Relaxed structures: Si0.09375Ge0.90625/ZnS0.5Se0.3125Te0.1875 on GaAs(110)

Each layer is strained to the substrate's lattice, and an alloy is one quasirandom cell.

Bulk ZnS0.5Se0.3125Te0.1875, strained in its (110) plane (8 S, 5 Se, 3 Te and 16 Zn atoms), relaxed in r2SCAN+rVV10:
32
Lattice="7.9917 0 0 0 11.302 0 0 0 7.8519" pbc="T T T"
Zn 7.85 0.117 0.985
Te 1.977 4.216 1
Te 6.011 4.217 0.994
Zn 3.995 5.822 0.977
Te 1.985 9.923 0.994
S 6.018 9.934 1.006
Zn 4.149 0.06 1.059
Zn 7.988 5.882 1.064
S 4.034 1.355 3.017
S 7.958 1.354 3.006
Zn 1.998 2.603 3.031
Se 4.027 7.14 3.022
S 7.945 7.138 3.031
Zn 6.057 8.574 2.969
Zn 5.998 2.686 3.093
Zn 1.918 8.424 3.11
Zn 7.91 5.609 4.841
Se 1.98 4.207 4.887
S 6.017 4.201 4.877
Zn 4.081 5.541 4.899
S 1.977 9.944 4.881
S 6.013 9.934 4.891
Zn 4.007 11.188 4.851
Zn 7.978 11.249 4.9
Zn 6.068 2.755 6.704
Zn 1.997 8.484 6.691
S 7.951 1.346 6.805
Se 4.03 1.361 6.816
Zn 1.917 2.663 6.783
Se 4.041 7.138 6.786
Se 7.955 7.127 6.802
Zn 6.006 8.639 6.857

A superlattice of the two layers (58 Ge, 16 S, 10 Se, 6 Si, 6 Te and 32 Zn atoms), relaxed in r2SCAN:
128
Lattice="7.9917 0 0 0 11.302 0 0 0 31.5948" pbc="T T T"
Ge 1.98 4.269 0.931
Ge 6.006 4.271 0.908
Ge 1.938 9.993 0.906
Ge 6.046 9.986 0.901
Si 7.984 0.113 1.003
Ge 3.995 0.02 1.06
Ge 3.995 5.662 1.058
Ge 7.987 5.687 1.057
Ge 3.991 1.592 2.937
Si 7.99 1.563 2.894
Ge 3.989 7.243 2.93
Ge 1.986 8.659 2.944
Ge 1.958 2.967 2.987
Ge 6.027 2.962 2.96
Ge 0 7.238 2.951
Ge 5.999 8.656 2.953
Ge 0.002 0.176 4.879
Ge 3.988 0.16 4.924
Ge 5.995 4.385 4.94
Ge 0.001 5.794 4.934
Ge 3.987 5.798 4.921
Ge 1.991 10.051 4.936
Ge 5.995 10.061 4.949
Ge 1.989 4.362 4.991
Ge 0.024 1.57 6.919
Ge 3.965 1.593 6.912
Si 1.99 2.971 6.942
Ge 5.995 2.971 6.922
Ge 3.995 7.236 6.913
Ge 7.987 7.227 6.916
Ge 1.985 8.645 6.926
Ge 6.001 8.651 6.945
Si 0.003 0.189 8.905
Ge 3.989 0.16 8.897
Ge 1.991 4.371 8.888
Ge 5.996 4.39 8.899
Ge 0.001 5.799 8.898
Ge 3.99 5.791 8.887
Ge 1.961 10.081 8.903
Ge 6.026 10.085 8.935
Si 0.003 1.557 10.835
Ge 3.989 1.578 10.881
Ge 6.025 2.949 10.868
Ge 1.964 2.964 10.891
Ge 0.008 7.205 10.899
Ge 3.986 7.215 10.87
Ge 1.992 8.631 10.867
Ge 5.998 8.62 10.918
Ge 0.003 0.193 12.812
Ge 6 4.414 12.83
Ge 1.992 10.077 12.828
Ge 3.99 0.171 12.87
Ge 1.992 4.37 12.911
Ge 3.997 5.81 12.871
Ge 7.991 5.814 12.911
Ge 5.998 10.091 12.889
Si 1.997 2.814 14.745
Ge 5.996 2.844 14.679
Ge 1.995 8.512 14.689
Ge 6.002 8.595 14.834
Ge 0.01 1.466 14.898
Ge 3.988 1.47 14.931
Ge 4.01 7.163 14.914
Ge 7.983 7.162 14.957
Zn 4.174 0.057 16.879
Zn 7.841 0.065 16.862
Te 1.986 4.115 16.947
Zn 3.99 5.8 16.858
Zn 7.99 5.852 16.944
S 6.011 9.812 16.929
Te 6.002 4.148 16.973
Te 2.003 9.843 16.958
Zn 2.009 2.4 18.947
Zn 6.053 8.406 18.887
S 4.044 1.187 18.963
S 7.963 1.187 18.971
Zn 6.005 2.504 19.021
Se 4.026 6.982 18.99
S 7.947 6.982 18.994
Zn 1.922 8.251 19.035
Se 1.981 4.05 20.775
S 6.021 4.044 20.795
Zn 7.912 5.456 20.789
S 1.98 9.787 20.798
S 6.019 9.774 20.807
Zn 4.015 11.023 20.788
Zn 4.083 5.383 20.851
Zn 7.98 11.092 20.854
Zn 6.07 2.601 22.629
Zn 2.003 8.336 22.617
Se 4.032 1.209 22.738
S 7.955 1.196 22.749
Zn 1.921 2.514 22.682
Se 4.042 6.98 22.732
Se 7.964 6.974 22.738
Zn 6.012 8.475 22.768
Te 1.978 4.054 24.763
Te 6.012 4.063 24.774
Zn 0.001 5.722 24.841
Zn 3.99 5.666 24.776
Te 1.988 9.773 24.774
S 6.021 9.787 24.75
Zn 4.151 11.211 24.826
Zn 7.855 11.27 24.782
Zn 6.061 8.427 26.698
S 4.041 1.203 26.785
S 7.961 1.201 26.811
Zn 2.006 2.44 26.799
Se 4.03 6.993 26.813
S 7.947 6.989 26.798
Zn 6.004 2.534 26.879
Zn 1.921 8.276 26.894
Se 1.974 4.044 28.639
Zn 7.913 5.43 28.58
S 6.011 9.78 28.605
Zn 4 11.029 28.609
S 6.017 4.038 28.659
Zn 4.071 5.368 28.665
S 1.978 9.786 28.667
Zn 7.983 11.081 28.694
Se 4 1.304 30.535
Se 7.982 6.974 30.524
S 7.98 1.249 30.637
Se 4.001 6.984 30.555
Zn 1.984 8.493 30.637
Zn 6.006 8.508 30.605
Zn 1.926 2.718 30.709
Zn 6.056 2.764 30.651
